Relaxed surfaces of CsSn4Ni20Te8 (Cmmm)

Miller indices refer to the conventional cell with roughly a = 7.5 Å, b = 15.0 Å, c = 12.1 Å. A slab's termination, or an adsorbate's site, needn't be the most stable one. Unless it was free, the lattice is the bulk crystal's, which may come from another functional.

A (130) slab (3 Cs, 60 Ni, 12 Sn and 24 Te atoms, net moment 7.7 μB), relaxed in r2SCAN+rVV10 with the first 41 atoms held:
99
Lattice="12.1062 0 0 0 13.5194 0 0 0 28.3753" pbc="T T F"
Ni 0 6.762 11.835
Ni 1.794 13.517 11.845
Ni 10.312 13.517 11.845
Te 3.402 6.769 11.867
Te 8.704 6.769 11.867
Sn 0 4.169 12.349
Ni 1.791 10.923 12.36
Ni 10.316 10.923 12.36
Ni 0 1.559 12.881
Te 3.402 1.591 12.874
Te 8.704 1.591 12.874
Ni 1.767 8.322 12.879
Ni 10.339 8.322 12.879
Ni 1.769 5.723 13.399
Ni 10.337 5.723 13.399
Sn 0 12.482 13.399
Cs 6.053 12.482 13.399
Ni 1.767 3.123 13.918
Ni 10.339 3.123 13.918
Ni 0 9.886 13.916
Te 3.402 9.854 13.923
Te 8.704 9.854 13.923
Ni 1.791 0.522 14.437
Ni 10.316 0.522 14.437
Sn 0 7.276 14.448
Te 3.402 4.676 14.93
Te 8.704 4.676 14.93
Ni 0 4.683 14.962
Ni 1.794 11.447 14.952
Ni 10.312 11.447 14.952
Sn 0 2.083 15.478
Ni 1.769 8.843 15.478
Ni 10.337 8.843 15.478
Ni 1.794 6.239 16.004
Ni 10.312 6.239 16.004
Ni 0 13.003 15.994
Te 3.402 13.01 16.026
Te 8.704 13.01 16.026
Ni 1.791 3.645 16.519
Ni 10.316 3.645 16.519
Sn 0 10.41 16.508
Te 2.434 8.681 8.109
Te 9.672 8.681 8.109
Sn 0 11.342 8.093
Ni 1.228 4.407 8.16
Ni 10.878 4.407 8.16
Ni 1.325 2.025 8.635
Ni 10.781 2.025 8.635
Ni 0 8.858 8.726
Cs 6.053 6.574 9.021
Sn 0 6.336 9.112
Ni 1.49 13.001 9.246
Ni 10.617 13.001 9.246
Te 3.168 3.525 9.359
Te 8.938 3.525 9.359
Ni 1.731 10.402 9.755
Ni 10.375 10.402 9.755
Ni 0 3.601 9.911
Ni 1.768 7.784 10.311
Ni 10.339 7.784 10.311
Sn 0 1.046 10.44
Te 3.328 12.032 10.566
Te 8.779 12.032 10.566
Ni 1.788 5.207 10.744
Ni 10.318 5.207 10.744
Ni 0 11.91 10.891
Ni 1.825 2.644 11.325
Ni 10.282 2.644 11.325
Sn 0 9.354 11.328
Ni 1.8 1.073 17.01
Ni 10.306 1.073 17.01
Ni 0 7.808 16.997
Te 3.421 7.845 17.088
Te 8.685 7.845 17.088
Sn 0 5.26 17.535
Ni 1.794 11.924 17.519
Ni 10.313 11.924 17.519
Ni 0 2.648 17.953
Ni 1.754 9.392 18.054
Ni 10.353 9.392 18.054
Te 3.191 2.567 18.402
Te 8.915 2.567 18.402
Sn 0 13.487 18.437
Ni 1.786 6.816 18.593
Ni 10.32 6.816 18.593
Cs 6.053 5.358 18.669
Ni 1.494 4.114 19.197
Ni 10.612 4.114 19.197
Ni 0 10.888 19.175
Sn 0 8.405 19.648
Ni 1.266 1.707 19.747
Ni 10.84 1.707 19.747
Te 2.527 11.106 19.755
Te 9.579 11.106 19.755
Ni 0 5.977 20.109
Ni 1.135 12.996 20.573
Ni 10.971 12.996 20.573
Te 2.376 5.742 20.765
Te 9.73 5.742 20.765

A (201) slab (3 Cs, 60 Ni, 12 Sn and 24 Te atoms, net moment 3.3 μB), relaxed in r2SCAN+rVV10 with the first 41 atoms held:
99
Lattice="14.9947 0 0 -7.4973 12.6737 0 0 0 26.893" pbc="T T F"
Ni 1.875 1.641 11.531
Ni 5.631 1.615 11.539
Ni 9.364 1.615 11.539
Ni 13.12 1.641 11.531
Te -1.894 7.127 11.772
Te 1.894 7.127 11.772
Te 5.604 7.14 11.813
Te 9.391 7.14 11.813
Ni 0 5.594 12.271
Ni 3.749 5.573 12.276
Ni 7.497 5.594 12.268
Ni 11.246 5.573 12.276
Ni -1.871 3.884 12.801
Ni 1.871 3.884 12.801
Ni 5.627 3.883 12.797
Ni 9.368 3.883 12.797
Cs 0 10.22 12.799
Ni 0 2.174 13.33
Ni 3.749 2.194 13.322
Ni 7.497 2.173 13.327
Ni 11.246 2.194 13.322
Te 1.894 0.627 13.785
Te 5.604 0.64 13.826
Te 9.391 0.64 13.826
Te 13.101 0.627 13.785
Ni 5.623 6.126 14.067
Ni 9.372 6.126 14.067
Ni -1.867 6.152 14.059
Ni 1.867 6.152 14.059
Sn 0 4.438 14.59
Sn 3.737 4.438 14.59
Sn 7.497 4.438 14.59
Sn 11.257 4.438 14.59
Ni 1.867 2.725 15.121
Ni 13.128 2.725 15.121
Ni 5.623 2.751 15.113
Ni 9.372 2.751 15.113
Te -1.894 8.249 15.395
Te 1.894 8.249 15.395
Te 5.604 8.237 15.354
Te 9.391 8.237 15.354
Te -1.829 5.298 7.925
Te 1.829 5.298 7.925
Te 5.7 5.43 7.941
Te 9.295 5.43 7.941
Ni 0 3.921 8.656
Ni 7.497 3.994 8.689
Ni 3.795 4.3 8.811
Ni 11.2 4.3 8.811
Cs 7.497 8.913 8.925
Ni 1.97 2.813 9.328
Ni 13.025 2.813 9.328
Ni 0 1.501 9.43
Ni 5.568 2.808 9.357
Ni 9.427 2.808 9.357
Ni 7.497 1.452 9.494
Te -1.807 12.534 9.722
Te 1.807 12.534 9.722
Te -5.678 12.601 9.668
Te 5.678 12.601 9.668
Ni 3.777 1.283 9.755
Ni 11.218 1.283 9.755
Ni -1.873 5.047 10.435
Ni 1.873 5.047 10.435
Ni 5.646 5.065 10.445
Ni 9.349 5.065 10.445
Sn 0 3.366 11.079
Sn 3.757 3.372 11.11
Sn 7.497 3.36 11.091
Sn 11.238 3.372 11.11
Ni -3.748 6.673 15.877
Ni 0 6.698 15.868
Ni 3.748 6.673 15.877
Ni 7.497 6.695 15.865
Ni -1.868 4.987 16.242
Ni 1.868 4.987 16.242
Ni 5.625 4.992 16.251
Ni 9.37 4.992 16.251
Cs 7.497 11.373 16.597
Ni 0 3.442 16.967
Ni 3.761 3.457 16.961
Ni 7.497 3.45 16.957
Ni 11.234 3.457 16.961
Te 1.895 1.941 17.53
Te 5.63 1.922 17.492
Te 9.365 1.922 17.492
Te 13.1 1.941 17.53
Ni -1.883 6.983 17.507
Ni 1.883 6.983 17.507
Ni 5.63 7.013 17.492
Ni 9.365 7.013 17.492
Sn 0 5.741 18.4
Sn 3.771 5.75 18.417
Sn 11.224 5.75 18.417
Sn 7.497 5.756 18.404
Ni -1.887 4.214 18.464
Ni 1.887 4.214 18.464
Ni 5.637 4.186 18.466
Ni 9.358 4.186 18.466
